Relaxed structures: NaSrLaBr6

One point defect at a time was put into NaSrLaBr6: Br vacancy (next to 8 Br, 1 La, 1 Na and 2 Sr); Br interstitial; Sr interstitial. The perfect cell has 27 atoms. Its lattice was held, and the atoms relaxed.

A neutral Br vacancy (next to 8 Br, 1 La, 1 Na and 2 Sr) in NaSrLaBr6 (P3), 27-atom cell, spin-polarized, relaxed in r2SCAN:
26
Lattice="4.036 -6.9905 -4.6927 -8.072 0 -4.6927 4.036 6.9905 -4.6927" pbc="T T T"
Na -0.143 0.158 -13.88
Br -2.68 -0.575 -10.66
Br 1.855 -2.112 -10.606
Br 0.924 2.735 -10.58
Na 0.007 0.021 -9.402
Sr -3.901 -2.351 -8.375
Br -1.906 2.178 -8.358
Br -4.807 4.293 -8.363
Br -0.811 -2.758 -8.297
Sr 4.011 -2.352 -8.268
Br 2.728 0.63 -8.297
Br 6.147 2.26 -8.13
Sr 0.142 4.678 -8.131
Br 4.932 -4.357 -5.968
La -4.012 2.308 -5.972
Br 1.834 -2.079 -5.93
Br -2.727 -0.58 -5.941
La 3.901 2.143 -5.864
Br 0.838 2.587 -5.863
La 0.005 -4.61 -5.841
Br 1.295 6.522 -5.82
Na -0.041 -0.017 -4.686
Br -5.367 0.508 -3.671
Br -1.982 2.049 -3.558
Br -0.749 -2.631 -3.39
Br 2.712 0.46 -3.441

A neutral Br vacancy (next to 8 Br, 1 La, 1 Na and 2 Sr) in NaSrLaBr6 (P3), 27-atom cell, spin-polarized, relaxed in PBEsol:
26
Lattice="3.9893 -6.9097 -4.6023 -7.9786 0 -4.6023 3.9893 6.9097 -4.6023" pbc="T T T"
Na -0.126 0.163 -13.576
Br -2.654 -0.575 -10.468
Br 1.835 -2.085 -10.425
Br 0.918 2.714 -10.373
Na -0.002 0.023 -9.21
Br -1.285 -6.373 -8.174
Sr -3.853 -2.326 -8.215
Br -1.893 2.174 -8.222
Br -4.758 4.237 -8.216
Br -0.794 -2.725 -8.134
Sr 3.96 -2.332 -8.118
Br 2.692 0.601 -8.136
Sr 0.144 4.641 -7.983
Br 6.065 2.244 -7.941
Br 4.882 -4.314 -5.858
La -3.967 2.29 -5.877
Br 1.823 -2.069 -5.807
Br -2.704 -0.567 -5.836
Br 0.82 2.554 -5.769
La 0.006 -4.564 -5.72
La 3.835 2.094 -5.747
Br 1.291 6.449 -5.706
Na -0.045 -0.024 -4.595
Br -1.961 2.037 -3.494
Br 2.679 0.449 -3.381
Br -0.74 -2.62 -3.307

A neutral Br interstitial in NaSrLaBr6 (P3), 27-atom cell, spin-polarized, relaxed in r2SCAN:
28
Lattice="4.036 -6.9905 -4.6927 -8.072 0 -4.6927 4.036 6.9905 -4.6927" pbc="T T T"
Na 0.001 0.014 -13.629
Br 1.833 -2.055 -10.655
Br -2.678 -0.537 -10.669
Br 0.878 2.595 -10.659
Na 0.023 -0.018 -9.182
Br -0.871 -2.835 -8.372
Sr 4.139 -2.292 -8.416
Br 2.923 0.634 -8.393
Sr -0.031 4.677 -8.367
Br -1.246 -6.384 -8.258
Sr -3.991 -2.347 -8.317
Br -1.948 2.138 -8.334
Br 6.161 2.143 -8.281
Br -4.862 4.26 -8.258
Br 0.257 -0.21 -6.219
Br 2.061 -2.352 -6.064
Br 1.037 2.953 -6.053
La 0.014 -4.709 -6.028
Br 4.919 -4.527 -6.026
Br -6.406 -1.996 -6.017
Br -3.039 -0.566 -6.01
La -4.048 2.296 -6.016
La 4.044 2.368 -6.018
Br 1.528 6.561 -6.04
Br -0.807 -2.769 -3.795
Br 2.817 0.662 -3.764
Br -1.93 2.098 -3.791
Na 0.006 -0.006 -3.313

A neutral Br interstitial in NaSrLaBr6 (P3), 27-atom cell, spin-polarized, relaxed in PBEsol:
28
Lattice="3.9893 -6.9097 -4.6023 -7.9786 0 -4.6023 3.9893 6.9097 -4.6023" pbc="T T T"
Na 0 -0.007 -13.305
Br 1.793 -2.04 -10.485
Br -2.67 -0.543 -10.473
Br 0.876 2.552 -10.475
Na 0.009 -0.01 -8.988
Br 2.902 0.621 -8.261
Sr -0.045 4.636 -8.253
Br -0.843 -2.771 -8.186
Sr -3.947 -2.328 -8.156
Sr 4.045 -2.276 -8.224
Br -1.937 2.126 -8.204
Br -1.217 -6.299 -8.131
Br 6.082 2.097 -8.12
Br -4.839 4.184 -8.136
Br 0.394 0 -6.069
Br 0.971 2.897 -5.953
La 0.032 -4.659 -5.921
Br 4.872 -4.449 -5.896
Br 1.998 -2.356 -5.913
Br -6.321 -1.992 -5.915
Br -2.942 -0.563 -5.903
La -3.994 2.267 -5.901
La 3.994 2.315 -5.911
Br 1.48 6.436 -5.936
Br -0.818 -2.754 -3.713
Br 2.809 0.661 -3.652
Br -1.91 2.078 -3.703
Na 0.001 -0.027 -3.213

A neutral Sr interstitial in NaSrLaBr6 (P3), 27-atom cell, spin-polarized, relaxed in r2SCAN:
28
Lattice="4.036 -6.9905 -4.6927 -8.072 0 -4.6927 4.036 6.9905 -4.6927" pbc="T T T"
Na 0.109 0.315 -13.351
Br 0.851 2.562 -10.887
Br -2.9 -0.551 -10.584
Br -2.389 4.982 -10.432
Na -0.039 -0.208 -9.934
Sr -4.15 -2.475 -8.491
Sr 4.113 -2.332 -8.464
Sr 0.097 4.729 -8.492
Br 2.498 0.486 -8.382
Br -0.775 -2.592 -8.33
Br -1.395 1.889 -8.211
Br 5.869 2.196 -8.101
Br -4.967 4.517 -8.02
Br -3.096 -0.589 -6.356
Br 2.007 -2.551 -6.268
Sr 0.062 0 -6.229
La -3.809 2.406 -6.155
Br 1.31 3.022 -6.158
Br -1.989 4.894 -6.15
La -0.111 -4.713 -5.879
Br 4.99 -4.595 -5.914
Br 1.48 6.632 -5.877
La 4.157 2.326 -5.208
Br -0.837 -2.279 -4.152
Br -1.482 1.817 -4.131
Br 2.208 0.257 -4.024
Br -5.01 0.684 -3.608
Na -0.056 -0.068 -2.463

A neutral Sr interstitial in NaSrLaBr6 (P3), 27-atom cell, spin-polarized, relaxed in PBEsol:
28
Lattice="3.9893 -6.9097 -4.6023 -7.9786 0 -4.6023 3.9893 6.9097 -4.6023" pbc="T T T"
Na 0.106 0.218 -12.998
Br 1.929 -2.07 -10.607
Br 0.874 2.516 -10.625
Br -2.749 -0.597 -10.433
Na 0.035 -0.143 -9.604
Sr -4.06 -2.414 -8.277
Sr 4.032 -2.295 -8.258
Sr 0.07 4.654 -8.3
Br -0.759 -2.644 -8.185
Br 2.597 0.586 -8.088
Br -1.531 1.919 -8.099
Br 5.917 2.119 -8.054
Br -4.858 4.321 -8.064
Br -2.935 -0.611 -6.162
Br 1.958 -2.336 -6.056
La -3.885 2.278 -6.107
Sr 0.057 0.089 -5.995
Br 1.149 2.94 -6.002
La -0.055 -4.631 -5.864
Br 4.869 -4.445 -5.83
Br -6.257 -2.045 -5.768
Br 1.366 6.482 -5.82
La 4.108 2.236 -5.483
Br -0.806 -2.349 -3.967
Br -1.653 1.887 -3.939
Br 2.365 0.446 -3.783
Br -5.036 0.642 -3.63
Na -0.062 -0.046 -2.398
